Relaxed surfaces of WMoAl2B2 (Amm2)

Miller indices refer to the conventional cell with roughly a = 3.1 Å, b = 3.2 Å, c = 13.9 Å. A slab's termination, or an adsorbate's site, needn't be the most stable one. Unless it was free, the lattice is the bulk crystal's, which may come from another functional.

A (001) slab (4 Al, 4 B, 2 Mo and 2 W atoms), relaxed in r2SCAN with the first 4 atoms held:
12
Lattice="3.0996 0 0 0 3.2039 0 0 0 27.2721" pbc="T T F"
Mo 1.55 1.602 11.415
Al 0 0 12.928
Al 1.55 1.602 14.344
W 0 0 15.884
Al 1.55 0 7.369
W 0 1.602 8.937
B 1.55 0 9.668
B 0 0 10.628
B 1.55 1.602 16.65
B 0 1.602 17.603
Mo 1.55 0 18.361
Al 0 1.602 19.894

A (017) slab (14 Al, 14 B, 7 Mo and 7 W atoms), relaxed in r2SCAN with the first 16 atoms held:
42
Lattice="3.0996 0 0 0 13.2054 0 0 0 26.228" pbc="T T F"
B 1.55 8.812 11.022
W 0 10.578 11.216
Mo 1.55 6.534 11.651
B 0 8.311 11.828
Al 0 4.375 12.09
Al 1.55 2.267 12.446
B 1.55 11.533 12.714
W 0 0.093 12.908
Mo 1.55 9.255 13.343
B 0 11.031 13.52
Al 0 7.095 13.782
Al 1.55 4.987 14.138
B 1.55 1.048 14.406
W 0 2.814 14.6
Mo 1.55 11.976 15.035
B 0 0.547 15.212
Al 1.55 7.295 7.42
B 1.55 3.487 7.737
B 0 2.842 7.969
W 0 5.156 7.953
Mo 1.55 1.269 8.321
Al 0 12.228 8.426
Al 1.55 10.006 8.918
B 1.55 6.109 9.374
W 0 7.835 9.592
Mo 1.55 3.888 10.013
B 0 5.568 10.177
Al 0 1.705 10.367
Al 1.55 12.75 10.631
Al 0 9.828 15.619
Al 1.55 7.657 15.85
B 1.55 3.784 16.061
W 0 5.461 16.244
Mo 1.55 1.507 16.656
B 0 3.241 16.869
Al 0 12.552 17.319
W 0 8.082 17.922
Al 1.55 10.334 17.854
Mo 1.55 4.203 18.288
B 1.55 6.538 18.352
B 0 5.887 18.514
Al 0 2.059 18.811
